Relaxed structures: Ta2V3Rh

In Ta2V3Rh, one Ta atom in 12 was replaced by Ti or Hf. All runs used one cell of 36 atoms, in which the atoms and the lattice relaxed.

Ta2V3Rh (P63/mmc), relaxed in r2SCAN:
{"group": "P6_3/mmc", "cell": {"a": 4.989, "c": 8.335}, "sites": [["Rh", "2a", 0, 0, 0], ["Ta", "4f", "1/3", "2/3", 0.058], ["V", "6h", 0.172, 0.3441, 0.75]]}

Ta2V3Rh (P63/mmc), relaxed in PBEsol:
{"group": "P6_3/mmc", "cell": {"a": 4.949, "c": 8.315}, "sites": [["Rh", "2a", 0, 0, 0], ["Ta", "4f", "1/3", "2/3", 0.5575], ["V", "6h", 0.172, 0.344, 0.25]]}

Ta2V3Rh (P63/mmc), relaxed in r2SCAN+SOC:
{"group": "P6_3/mmc", "cell": {"a": 4.986, "c": 8.337}, "sites": [["Rh", "2a", 0, 0, 0], ["Ta", "4f", "1/3", "2/3", 0.558], ["V", "6h", 0.1721, 0.3441, 0.25]]}

Ta2V3Rh (P63/mmc), relaxed in HSE06:
{"group": "P6_3/mmc", "cell": {"a": 4.97, "c": 8.313}, "sites": [["Rh", "2a", 0, 0, 0], ["Ta", "4f", "1/3", "2/3", 0.0576], ["V", "6h", 0.1724, 0.3448, 0.75]]}

Ta2V3Rh (P63/mmc), relaxed in HISS:
{"group": "P6_3/mmc", "cell": {"a": 4.955, "c": 8.289}, "sites": [["Rh", "2a", 0, 0, 0], ["Ta", "4f", "1/3", "2/3", 0.5581], ["V", "6h", 0.1727, 0.3455, 0.25]]}

Ti substituting for Ta in Ta2V3Rh (P63/mmc), 1 in 12, relaxed in r2SCAN:
{"group": "P31m", "cell": {"a": 8.633, "c": 8.339}, "sites": [["Rh", "3c", 0, 0.6668, 0.4999], ["Rh", "3c", 0, 0.6681, 0], ["Ta", "1a", 0, 0, 0.5583], ["Ta", "2b", "1/3", "2/3", 0.558], ["Ta", "2b", "1/3", "2/3", 0.9414], ["Ta", "3c", 0, 0.3333, 0.4424], ["Ta", "3c", 0, 0.3336, 0.0578], ["Ti", "1a", 0, 0, 0.9423], ["V", "3c", 0, 0.4947, 0.75], ["V", "3c", 0, 0.8384, 0.2494], ["V", "6d", 0.1615, 0.3336, 0.7502], ["V", "6d", 0.1723, 0.667, 0.2501]]}

Ti substituting for Ta in Ta2V3Rh (P63/mmc), 1 in 12, relaxed in PBEsol:
{"group": "P31m", "cell": {"a": 8.563, "c": 8.319}, "sites": [["Rh", "3c", 0, 0.332, 0], ["Rh", "3c", 0, 0.3332, 0.5001], ["Ta", "1a", 0, 0, 0.4421], ["Ta", "2b", "1/3", "2/3", 0.0581], ["Ta", "2b", "1/3", "2/3", 0.4425], ["Ta", "3c", 0, 0.6667, 0.5573], ["Ta", "3c", 0, 0.6667, 0.9426], ["Ti", "1a", 0, 0, 0.057], ["V", "3c", 0, 0.1616, 0.7506], ["V", "3c", 0, 0.5052, 0.25], ["V", "6d", 0.1615, 0.8279, 0.2497], ["V", "6d", 0.1723, 0.5053, 0.75]]}

Ti substituting for Ta in Ta2V3Rh (P63/mmc), 1 in 12, relaxed in r2SCAN+SOC:
{"group": "P31m", "cell": {"a": 8.628, "c": 8.341}, "sites": [["Rh", "3c", 0, 0.6668, 0.4999], ["Rh", "3c", 0, 0.6681, 0], ["Ta", "1a", 0, 0, 0.5584], ["Ta", "2b", "1/3", "2/3", 0.5581], ["Ta", "2b", "1/3", "2/3", 0.9413], ["Ta", "3c", 0, 0.3333, 0.4423], ["Ta", "3c", 0, 0.3335, 0.0579], ["Ti", "1a", 0, 0, 0.9423], ["V", "3c", 0, 0.4947, 0.75], ["V", "3c", 0, 0.8385, 0.2495], ["V", "6d", 0.1615, 0.3337, 0.7502], ["V", "6d", 0.1724, 0.667, 0.2501]]}

Ti substituting for Ta in Ta2V3Rh (P63/mmc), 1 in 12, relaxed in HSE06:
{"group": "P31m", "cell": {"a": 8.601, "c": 8.314}, "sites": [["Rh", "3c", 0, 0.6665, 0.4997], ["Rh", "3c", 0, 0.6684, 0.0002], ["Ta", "1a", 0, 0, 0.5582], ["Ta", "2b", "1/3", "2/3", 0.5579], ["Ta", "2b", "1/3", "2/3", 0.9413], ["Ta", "3c", 0, 0.3331, 0.443], ["Ta", "3c", 0, 0.3334, 0.0574], ["Ti", "1a", 0, 0, 0.9421], ["V", "3c", 0, 0.4942, 0.7502], ["V", "3c", 0, 0.8389, 0.2492], ["V", "6d", 0.1613, 0.3333, 0.7503], ["V", "6d", 0.1727, 0.667, 0.2501]]}

Ti substituting for Ta in Ta2V3Rh (P63/mmc), 1 in 12, relaxed in HISS:
{"group": "P31m", "cell": {"a": 8.575, "c": 8.289}, "sites": [["Rh", "3c", 0, 0.3313, 0.9998], ["Rh", "3c", 0, 0.3339, 0.5002], ["Ta", "1a", 0, 0, 0.4426], ["Ta", "2b", "1/3", "2/3", 0.0593], ["Ta", "2b", "1/3", "2/3", 0.4414], ["Ta", "3c", 0, 0.6665, 0.942], ["Ta", "3c", 0, 0.6669, 0.5575], ["Ti", "1a", 0, 0, 0.0584], ["V", "3c", 0, 0.1609, 0.7509], ["V", "3c", 0, 0.5068, 0.2496], ["V", "6d", 0.1612, 0.828, 0.2497], ["V", "6d", 0.1731, 0.5061, 0.7498]]}

Hf substituting for Ta in Ta2V3Rh (P63/mmc), 1 in 12, relaxed in r2SCAN:
{"group": "P31m", "cell": {"a": 8.658, "c": 8.352}, "sites": [["Hf", "1a", 0, 0, 0.9415], ["Rh", "3c", 0, 0.6667, 0.0001], ["Rh", "3c", 0, 0.6667, 0.4997], ["Ta", "1a", 0, 0, 0.5576], ["Ta", "2b", "1/3", "2/3", 0.5574], ["Ta", "2b", "1/3", "2/3", 0.9417], ["Ta", "3c", 0, 0.3338, 0.4423], ["Ta", "3c", 0, 0.3367, 0.0591], ["V", "3c", 0, 0.4955, 0.7497], ["V", "3c", 0, 0.8374, 0.2516], ["V", "6d", 0.1622, 0.3361, 0.749], ["V", "6d", 0.1729, 0.6676, 0.2503]]}

Hf substituting for Ta in Ta2V3Rh (P63/mmc), 1 in 12, relaxed in PBEsol:
{"group": "P31m", "cell": {"a": 8.585, "c": 8.335}, "sites": [["Hf", "1a", 0, 0, 0.9417], ["Rh", "3c", 0, 0.6664, 0], ["Rh", "3c", 0, 0.6669, 0.4998], ["Ta", "1a", 0, 0, 0.5571], ["Ta", "2b", "1/3", "2/3", 0.5569], ["Ta", "2b", "1/3", "2/3", 0.9422], ["Ta", "3c", 0, 0.3337, 0.4426], ["Ta", "3c", 0, 0.3367, 0.0587], ["V", "3c", 0, 0.4955, 0.7495], ["V", "3c", 0, 0.8374, 0.2514], ["V", "6d", 0.1623, 0.3361, 0.7491], ["V", "6d", 0.1728, 0.6676, 0.2504]]}

Hf substituting for Ta in Ta2V3Rh (P63/mmc), 1 in 12, relaxed in r2SCAN+SOC:
{"group": "P31m", "cell": {"a": 8.651, "c": 8.357}, "sites": [["Hf", "1a", 0, 0, 0.9414], ["Rh", "3c", 0, 0.6667, 0.0001], ["Rh", "3c", 0, 0.6668, 0.4997], ["Ta", "1a", 0, 0, 0.5577], ["Ta", "2b", "1/3", "2/3", 0.5575], ["Ta", "2b", "1/3", "2/3", 0.9416], ["Ta", "3c", 0, 0.3338, 0.4421], ["Ta", "3c", 0, 0.3368, 0.0592], ["V", "3c", 0, 0.4955, 0.7496], ["V", "3c", 0, 0.8374, 0.2516], ["V", "6d", 0.1623, 0.3362, 0.749], ["V", "6d", 0.1729, 0.6677, 0.2503]]}

Hf substituting for Ta in Ta2V3Rh (P63/mmc), 1 in 12, relaxed in HSE06:
{"group": "P31m", "cell": {"a": 8.624, "c": 8.334}, "sites": [["Hf", "1a", 0, 0, 0.0583], ["Rh", "3c", 0, 0.3332, 0.9998], ["Rh", "3c", 0, 0.3336, 0.5005], ["Ta", "1a", 0, 0, 0.4425], ["Ta", "2b", "1/3", "2/3", 0.0585], ["Ta", "2b", "1/3", "2/3", 0.4429], ["Ta", "3c", 0, 0.6629, 0.9412], ["Ta", "3c", 0, 0.6664, 0.5572], ["V", "3c", 0, 0.1624, 0.7483], ["V", "3c", 0, 0.5048, 0.2502], ["V", "6d", 0.1619, 0.8259, 0.2511], ["V", "6d", 0.1735, 0.5056, 0.7497]]}

Hf substituting for Ta in Ta2V3Rh (P63/mmc), 1 in 12, relaxed in HISS:
{"group": "P31m", "cell": {"a": 8.599, "c": 8.311}, "sites": [["Hf", "1a", 0, 0, 0.0582], ["Rh", "3c", 0, 0.3329, 0.9998], ["Rh", "3c", 0, 0.3339, 0.5005], ["Ta", "1a", 0, 0, 0.4433], ["Ta", "2b", "1/3", "2/3", 0.0594], ["Ta", "2b", "1/3", "2/3", 0.442], ["Ta", "3c", 0, 0.6627, 0.9404], ["Ta", "3c", 0, 0.6662, 0.5577], ["V", "3c", 0, 0.1626, 0.7483], ["V", "3c", 0, 0.5054, 0.2501], ["V", "6d", 0.1617, 0.8259, 0.2511], ["V", "6d", 0.1743, 0.5059, 0.7497]]}
